Relaxed surfaces of SnTeTi2Co2 (P-4m2)

Miller indices refer to the conventional cell with roughly a = 4.1 Å, c = 5.8 Å. A slab's termination, or an adsorbate's site, needn't be the most stable one. Unless it was free, the lattice is the bulk crystal's, which may come from another functional.

A (101) slab (10 Co, 5 Sn, 5 Te and 10 Ti atoms), relaxed in r2SCAN+rVV10 with the first 12 atoms held:
30
Lattice="4.1305 0 0 0 7.1566 0 0 0 29.8788" pbc="T T F"
Co 2.065 6.021 11.606
Ti 0 0.002 12.41
Ti 2.065 3.581 12.41
Sn 0 2.389 14.096
Te 2.065 5.967 14.096
Co 0 7.104 14.9
Co 2.065 3.638 14.979
Ti 2.065 1.197 15.783
Ti 0 4.775 15.783
Sn 0 0.005 17.469
Te 2.065 3.583 17.469
Co 0 4.721 18.273
Te 2.065 3.554 7.336
Sn 0 0 7.513
Co 0 4.73 8.163
Co 2.065 1.201 8.277
Ti 0 2.424 9.013
Ti 2.065 5.919 9.008
Te 2.065 1.19 10.726
Sn 0 4.782 10.735
Co 0 2.342 11.53
Co 2.065 1.252 18.366
Ti 2.065 5.98 19.146
Ti 0 2.382 19.173
Sn 0 4.784 20.831
Te 2.065 1.197 20.89
Co 0 2.352 21.668
Co 2.065 6.005 21.721
Ti 2.065 3.645 22.409
Ti 0 7.114 22.467

A (110) slab (10 Co, 5 Sn, 5 Te and 10 Ti atoms), relaxed in r2SCAN+rVV10:
30
Lattice="5.8414 0 0 0 5.8443 0 0 0 29.3034" pbc="T T F"
Co 4.416 4.324 7.673
Sn 2.778 0.136 8.643
Te 0.141 2.772 8.717
Ti 3.049 3.059 8.873
Ti 5.708 5.712 8.948
Co 4.367 1.518 10.288
Co 1.468 4.333 10.29
Te 2.914 2.916 11.75
Ti 5.831 2.934 11.693
Ti 2.926 5.837 11.678
Sn 0.003 0.007 11.773
Co 1.454 1.533 13.19
Co 4.38 4.31 13.19
Sn 2.916 0 14.652
Ti 5.836 0 14.652
Ti 2.919 2.922 14.652
Te 5.839 2.922 14.652
Co 4.38 1.534 16.113
Co 1.454 4.311 16.114
Sn 0.003 5.838 17.531
Ti 2.926 0.007 17.625
Te 2.914 2.928 17.553
Ti 5.831 2.911 17.611
Co 1.468 1.511 19.013
Co 4.367 4.327 19.016
Ti 5.708 0.132 20.355
Ti 3.049 2.786 20.431
Te 0.141 3.072 20.586
Sn 2.778 5.708 20.66
Co 4.416 1.52 21.63

A (100) slab (8 Co, 4 Sn, 4 Te and 8 Ti atoms), relaxed in r2SCAN+rVV10 with the first 12 atoms held:
24
Lattice="4.1305 0 0 0 5.8443 0 0 0 29.1566" pbc="T T F"
Sn 0 0 11.48
Co 2.065 1.529 11.48
Ti 0 2.922 11.48
Ti 2.065 0 13.546
Te 2.065 2.922 13.546
Co 0 4.315 13.546
Sn 0 0 15.611
Co 2.065 1.529 15.611
Ti 0 2.922 15.611
Ti 2.065 0 17.676
Te 2.065 2.922 17.676
Co 0 4.315 17.676
Sn 0 5.753 7.212
Ti 0 2.778 7.433
Co 2.065 1.449 7.557
Ti 2.065 0.028 9.379
Te 2.065 2.95 9.449
Co 0 4.278 9.389
Sn 0 0.049 19.675
Co 2.065 1.501 19.755
Ti 0 2.979 19.814
Ti 2.065 5.778 21.624
Co 0 4.335 21.655
Te 2.065 2.812 22

A (001) slab (12 Co, 6 Sn, 6 Te and 12 Ti atoms), relaxed in r2SCAN+rVV10 with the first 22 atoms held:
36
Lattice="5.8414 0 0 0 5.8414 0 0 0 32.2328" pbc="T T F"
Sn 0 0 11.665
Ti 2.921 0 11.665
Ti 0 2.921 11.665
Sn 2.921 2.921 11.665
Co 1.46 1.46 13.194
Co 4.381 4.381 13.194
Ti 0 0 14.587
Te 2.921 0 14.587
Te 0 2.921 14.587
Ti 2.921 2.921 14.587
Co 4.381 1.46 15.98
Co 1.46 4.381 15.98
Sn 0 0 17.509
Ti 2.921 0 17.509
Ti 0 2.921 17.509
Sn 2.921 2.921 17.509
Co 1.46 1.46 19.039
Co 4.381 4.381 19.039
Ti 0 0 20.431
Te 2.921 0 20.431
Te 0 2.921 20.431
Ti 2.921 2.921 20.431
Co 4.381 4.381 7.686
Te 2.787 0.134 8.597
Te 0.134 2.787 8.597
Ti 3.032 3.032 8.869
Ti 5.73 5.73 8.869
Co 4.381 1.46 10.164
Co 1.46 4.381 10.164
Co 4.381 1.46 21.822
Co 1.46 4.381 21.822
Ti 2.744 0.176 23.269
Ti 0.176 2.744 23.269
Sn 3.088 3.088 23.466
Sn 5.674 5.674 23.466
Co 1.46 1.46 24.565

A (112) slab (10 Co, 5 Sn, 5 Te and 10 Ti atoms), relaxed in r2SCAN+rVV10:
30
Lattice="5.8414 0 0 0 8.263 0 0 0 23.0594" pbc="T T F"
Sn 0.084 4.139 7.215
Te 0.119 8.254 7.207
Ti 3.012 0.038 7.537
Co 4.408 2.016 7.549
Ti 3.012 4.095 7.561
Co 4.376 6.251 7.611
Ti 5.756 2.044 9.404
Ti 5.755 6.227 9.403
Co 1.469 8.226 9.397
Sn 2.844 2.066 9.526
Co 1.464 4.178 9.488
Te 2.843 6.202 9.497
Ti 2.911 0.004 11.53
Sn 5.828 0.004 11.53
Ti 2.888 4.136 11.53
Te 5.807 4.136 11.53
Co 4.333 6.16 11.468
Co 4.333 2.111 11.591
Sn 2.844 6.205 13.533
Te 2.843 2.069 13.563
Co 1.464 4.093 13.572
Co 1.469 0.045 13.663
Ti 5.755 2.044 13.657
Ti 5.756 6.227 13.655
Co 4.376 2.021 15.448
Ti 3.012 4.177 15.498
Co 4.408 6.255 15.51
Ti 3.012 8.233 15.523
Sn 0.084 4.132 15.845
Te 0.119 0.017 15.852

A (201) slab (12 Co, 6 Sn, 6 Te and 12 Ti atoms), relaxed in r2SCAN+rVV10 with the first 14 atoms held:
36
Lattice="4.1305 0 0 0 12.3969 0 0 0 26.3834" pbc="T T F"
Ti 2.065 4.822 11.244
Sn 0 11.021 11.244
Co 2.065 0.066 11.754
Ti 0 1.379 12.218
Te 2.065 7.577 12.218
Co 0 8.891 12.682
Sn 0 4.134 13.192
Ti 2.065 10.333 13.192
Co 2.065 5.576 13.701
Te 2.065 0.691 14.165
Ti 0 6.889 14.165
Co 0 2.004 14.629
Ti 2.065 3.446 15.139
Sn 0 9.644 15.139
Sn 0 0.076 7.417
Co 2.065 1.368 8.025
Te 2.065 8.954 8.297
Ti 0 2.729 8.392
Co 0 10.313 8.777
Sn 0 5.54 9.295
Ti 2.065 11.697 9.273
Co 2.065 6.926 9.851
Ti 0 8.275 10.213
Te 2.065 2.072 10.32
Co 0 3.37 10.711
Co 2.065 11.059 15.659
Te 2.065 6.214 16.141
Ti 0 0.017 16.188
Co 0 7.521 16.605
Sn 0 2.827 17.025
Ti 2.065 8.931 17.024
Co 2.065 4.185 17.587
Ti 0 5.497 18.02
Te 2.065 11.566 18.209
Co 0 0.714 18.379
Ti 2.065 2.11 18.759

A (113) slab (28 Co, 14 Sn, 14 Te and 28 Ti atoms), relaxed in r2SCAN+rVV10:
84
Lattice="5.8414 0 0 0 21.0646 0 0 0 26.0446" pbc="T T F"
Te 0.152 20.268 7.224
Ti 3.051 20.301 7.575
Co 4.356 1.101 7.915
Co 1.617 11.788 7.936
Sn 0.052 3.256 8.003
Sn 3.094 13.876 7.971
Ti 2.982 3.14 8.316
Ti 0.182 13.683 8.376
Co 4.343 5.241 8.793
Te 0.067 7.278 8.761
Co 1.437 15.786 8.753
Te 2.963 17.765 8.86
Ti 0.018 17.895 8.995
Ti 2.953 7.291 9.085
Co 4.338 9.173 9.408
Co 1.532 19.787 9.352
Sn 5.768 11.237 9.739
Ti 2.852 11.415 9.749
Ti 5.788 0.813 9.766
Sn 2.865 0.798 9.911
Co 1.441 2.851 10.241
Co 4.422 13.419 10.219
Ti 5.729 4.892 10.542
Ti 2.874 15.395 10.55
Te 2.816 4.851 10.636
Te 5.795 15.433 10.626
Co 1.431 6.862 10.924
Co 4.399 17.424 10.92
Ti 5.737 8.841 11.324
Sn 2.818 8.945 11.398
Ti 2.937 19.406 11.399
Sn 0.013 19.472 11.422
Co 1.411 11.005 11.849
Co 4.37 0.436 11.902
Te 5.794 2.46 12.235
Te 2.906 12.984 12.194
Ti 5.83 12.954 12.173
Ti 2.878 2.433 12.253
Co 4.3 4.431 12.583
Co 1.456 14.976 12.555
Ti 2.883 6.486 13.022
Sn 5.8 6.486 13.022
Ti 0.023 17.018 13.022
Sn 2.943 17.018 13.022
Co 4.3 8.541 13.461
Co 1.456 19.06 13.489
Ti 2.878 10.539 13.792
Te 5.794 10.511 13.81
Ti 5.83 0.018 13.872
Te 2.906 21.053 13.851
Co 4.37 12.536 14.143
Co 1.411 1.967 14.195
Sn 2.818 4.026 14.646
Sn 0.013 14.565 14.623
Ti 2.937 14.63 14.645
Ti 5.737 4.13 14.721
Co 1.431 6.11 15.12
Co 4.399 16.612 15.125
Te 2.816 8.121 15.409
Te 5.795 18.604 15.419
Ti 5.729 8.08 15.502
Ti 2.874 18.641 15.495
Co 1.441 10.121 15.803
Co 4.422 20.617 15.826
Sn 2.865 12.173 16.133
Ti 2.852 1.557 16.296
Sn 5.768 1.735 16.306
Ti 5.788 12.159 16.279
Co 4.338 3.799 16.636
Co 1.532 14.25 16.692
Ti 2.953 5.681 16.96
Ti 0.018 16.142 17.049
Te 2.963 16.271 17.185
Te 0.067 5.694 17.284
Co 4.343 7.73 17.252
Co 1.437 18.25 17.292
Ti 2.982 9.832 17.728
Ti 0.182 20.353 17.669
Sn 0.052 9.716 18.042
Co 1.617 1.183 18.109
Co 4.356 11.87 18.13
Sn 3.094 20.16 18.073
Ti 3.051 13.735 18.47
Te 0.152 13.768 18.821
